Relaxed structures from a DFT study of the aqueous equilibrium [Ca(H2O)8]²⁺ + C2H4O7P2⁴⁻ ⇌ [Ca(C2H4O7P2)(H2O)4]²⁻ + 4 H2O; ligand, in any protonation state: 1-hydroxyethane-1,1-diphosphonate

They can include metastable forms and fragments. Learned potentials proposed many of the starting structures.

A dissolved species (2 C, 1 Ca, 14 H, 12 O and 2 P atoms, charge -2, singlet), relaxed in B3LYP-D4 in a continuum of water:
31
pbc="F F F"
Ca 1.322 0.666 0.656
O 0.642 -1.429 -0.195
P -0.753 -2.035 0.086
O -1.189 -1.746 1.534
O -0.821 -3.514 -0.267
C -1.949 -1.152 -1.047
C -3.384 -1.468 -0.63
O -1.758 -1.677 -2.388
P -1.635 0.695 -1.17
O -0.941 1.147 0.129
O -2.955 1.407 -1.406
O -0.671 0.798 -2.374
H -4.094 -1.061 -1.365
H -3.54 -2.557 -0.563
H -3.616 -1.029 0.351
O 0.515 -0.216 2.735
O 1.739 1.366 -1.603
O 0.562 3.013 1.17
O 3.258 1.736 1.621
O 3.098 -1.117 0.629
H -0.245 2.682 0.706
H 2.352 -1.627 0.23
H 2.389 0.895 -2.144
H 3.307 2.643 1.957
H 0.07 0.355 3.377
H -1.147 -1.051 -2.826
H -0.203 -0.831 2.357
H 4.111 1.328 1.835
H 0.832 1.152 -2.005
H 0.889 3.755 0.639
H 3.812 -1.128 -0.026

A dissolved species (2 C, 1 Ca, 12 H, 11 O and 2 P atoms, charge -2, singlet), relaxed in B3LYP-D4 in a continuum of water:
28
pbc="F F F"
Ca 0.951 -0.623 -0.928
O -1.041 -1.307 -0.027
P -2.124 -0.307 0.421
O -3.33 -0.984 1.053
O -2.503 0.637 -0.739
C -1.352 0.819 1.707
C -1.42 0.206 3.104
O -2.155 2.03 1.73
P 0.411 1.307 1.321
O 1.264 0.023 1.368
O 0.822 2.371 2.323
O 0.407 1.791 -0.148
H -2.465 0.022 3.392
H -0.967 0.879 3.848
H -0.881 -0.751 3.135
O 1.39 -1.977 -2.88
O 2.526 1.16 -1.58
O -0.664 0.23 -2.595
O 2.512 -2.297 -0.197
H -2.369 2.237 0.804
H 1.906 -2.796 -2.934
H 0.794 -1.991 -3.645
H 2.553 1.507 -2.485
H 1.861 1.717 -1.09
H -0.441 1.064 -3.033
H -1.415 0.453 -1.961
H 2.859 -3.069 -0.668
H 2.87 -2.35 0.702

A dissolved species with 12 outer waters (2 C, 1 Ca, 38 H, 24 O and 2 P atoms, charge -2, singlet), relaxed in B3LYP-D4 in a continuum of water:
67
pbc="F F F"
Ca 1.775 0.673 0.59
O 0.761 -1.261 -0.256
P -0.71 -1.658 -0.044
O -1.128 -1.494 1.422
O -0.992 -3.074 -0.557
C -1.758 -0.519 -1.074
C -3.234 -0.877 -0.901
O -1.399 -0.751 -2.461
P -1.422 1.308 -0.732
O -0.424 1.432 0.422
O -2.738 2.019 -0.441
O -0.777 1.776 -2.055
H -3.866 -0.215 -1.511
H -3.406 -1.915 -1.222
H -3.546 -0.784 0.146
O 0.773 -0.208 2.696
O 1.829 1.351 -1.81
O 2.062 3.115 0.875
O 3.659 0.942 2.17
O 3.721 -0.573 -0.35
H 1.197 3.543 0.78
H 3.555 -0.908 -1.252
H 1.994 0.517 -2.304
H 3.65 1.769 2.675
H 0.305 0.535 3.126
H -1.009 0.092 -2.775
H 0.033 -0.757 2.29
H 3.64 0.226 2.845
H 0.873 1.577 -1.994
H 2.59 3.44 0.105
H 4.6 -0.165 -0.374
O -4.669 1.328 1.281
H -3.958 1.567 0.625
H -4.85 2.153 1.755
O -3.014 -4.433 0.575
H -2.27 -3.911 0.168
H -3.287 -3.904 1.339
O -2.94 -0.132 2.92
H -2.35 -0.636 2.305
H -3.597 0.321 2.344
O 2.127 -1.323 -2.548
H 1.548 -1.412 -1.742
H 1.588 -1.725 -3.261
O -2.235 3.027 -3.94
H -1.695 2.575 -3.239
H -1.596 3.551 -4.444
O 0.525 -4.565 -2.112
H 0 -3.998 -1.474
H 1.447 -4.473 -1.828
O 0.058 -2.587 -4.02
H -0.512 -2.016 -3.458
H 0.23 -3.371 -3.449
O -2.527 4.025 1.472
H -2.609 3.383 0.727
H -2.09 3.485 2.161
O 3.028 -1.253 3.716
H 3.073 -1.415 4.669
H 2.103 -0.958 3.518
O 3.385 3.562 -1.5
H 4.324 3.322 -1.463
H 2.916 2.733 -1.765
O -1.109 1.981 2.961
H -0.863 1.831 2.01
H -1.805 1.298 3.103
O 3.746 -2.786 1.461
H 3.756 -2.06 0.805
H 3.514 -2.34 2.301

A dissolved species with 12 outer waters (2 C, 1 Ca, 36 H, 23 O and 2 P atoms, charge -2, singlet), relaxed in B3LYP-D4 in a continuum of water:
64
pbc="F F F"
Ca 0.669 -0.474 -1.499
O -0.759 -1.518 -0.041
P -2.051 -0.899 0.522
O -2.897 -1.924 1.265
O -2.828 -0.169 -0.591
C -1.604 0.487 1.715
C -1.794 0.07 3.174
O -2.527 1.569 1.447
P 0.118 1.17 1.503
O 1.119 0.208 2.146
O 0.116 2.542 2.179
O 0.378 1.312 -0.021
H -2.839 -0.218 3.351
H -1.543 0.905 3.846
H -1.152 -0.783 3.427
O 0.587 -2.015 -3.339
O 2.163 0.982 -2.795
O -1.286 0.513 -2.6
O 2.753 -1.493 -0.971
H -2.826 1.453 0.526
H 1.399 -2.299 -3.784
H -0.039 -1.738 -4.054
H 1.818 1.511 -3.531
H 2.529 1.633 -2.139
H -1.196 1.489 -2.512
H -1.971 0.268 -1.906
H 3.382 -1.496 -1.729
H 2.882 -2.333 -0.458
O 2.961 -3.584 0.714
H 2.672 -4.446 0.38
H 2.182 -3.226 1.224
O -5.45 -1.156 1.87
H -5.613 -0.581 1.093
H -4.522 -1.462 1.715
O 1.867 4.444 1.319
H 1.216 3.771 1.643
H 2.359 3.952 0.635
O 2.78 2.455 -0.6
H 3.297 1.819 -0.052
H 1.856 2.182 -0.371
O 3.615 0.331 1.028
H 2.741 0.329 1.498
H 3.467 -0.32 0.31
O 4.18 -0.901 -3.248
H 3.976 -1.453 -4.019
H 3.515 -0.176 -3.271
O -5.439 0.432 -0.489
H -4.475 0.193 -0.562
H -5.866 -0.013 -1.236
O 0.845 -2.448 1.92
H 0.241 -2.303 1.149
H 1.036 -1.499 2.147
O -1.359 -0.929 -4.906
H -1.062 -0.404 -5.665
H -1.436 -0.286 -4.158
O -0.847 3.082 -1.634
H -0.148 3.632 -2.017
H -0.387 2.521 -0.955
O -1.548 -3.579 2.989
H -0.64 -3.262 2.806
H -2.091 -3.008 2.391
O 1.055 2.635 4.7
H 1.71 1.925 4.755
H 0.711 2.58 3.768

A dissolved species with 12 outer waters (2 C, 1 Ca, 40 H, 25 O and 2 P atoms, charge -2, singlet), relaxed in B3LYP-D4 in a continuum of water:
70
pbc="F F F"
Ca 0.793 0.73 1.123
O 0.785 -1.099 -0.453
P -0.574 -1.838 -0.521
O -1.24 -1.822 0.856
O -0.427 -3.246 -1.094
C -1.666 -0.879 -1.703
C -3.131 -1.18 -1.381
O -1.454 -1.337 -3.058
P -1.351 0.965 -1.621
O -1.131 1.281 -0.124
O -2.581 1.671 -2.187
O -0.092 1.276 -2.439
H -3.779 -0.761 -2.163
H -3.302 -2.267 -1.332
H -3.422 -0.741 -0.419
O 0.08 1.484 3.28
O 1.974 1.722 -0.816
O 0.169 3.369 0.991
O 3.108 0.43 1.794
O 3.409 -1.633 0.005
H -0.442 2.951 0.346
H 2.442 -1.57 -0.205
H 2.751 1.247 -1.182
H 3.748 1.137 1.622
H -0.506 2.258 3.413
H -0.517 -1.241 -3.298
H -0.107 0.85 4.008
H 3.399 -0.327 1.224
H 1.249 1.604 -1.497
H 0.81 3.897 0.465
H 3.841 -1.136 -0.72
O 0.681 -1.337 2.581
H -0.09 -1.671 2.041
H 1.381 -2.027 2.463
O -3.016 0.53 -4.649
H -2.952 1.067 -3.821
H -2.524 -0.27 -4.38
O 0.978 -4.907 0.491
H 0.46 -4.303 -0.111
H 1.529 -5.439 -0.101
O 1.609 -0.724 -3.029
H 1.052 0.091 -3.081
H 1.429 -0.973 -2.087
O -0.251 -0.652 5.009
H 0.141 -1.06 4.193
H 0.44 -0.717 5.684
O -3.09 -0.761 2.562
H -2.446 -1.135 1.917
H -3.13 0.192 2.326
O -4.703 2.352 -0.641
H -4.298 2.276 0.249
H -3.953 2.094 -1.236
O 2.184 4.417 -0.61
H 2.966 4.666 -0.094
H 2.263 3.439 -0.747
O -1.517 3.754 3.044
H -0.886 3.888 2.294
H -1.568 4.595 3.521
O 3.979 0.162 -2.062
H 4.668 0.47 -2.668
H 3.23 -0.161 -2.625
O -3.093 1.876 1.627
H -2.382 1.665 0.965
H -2.706 2.581 2.184
O 2.545 -3.311 2.109
H 3.097 -2.827 1.465
H 2 -3.913 1.543
O 1.171 -3.576 -3.283
H 1.387 -2.644 -3.471
H 0.583 -3.499 -2.49
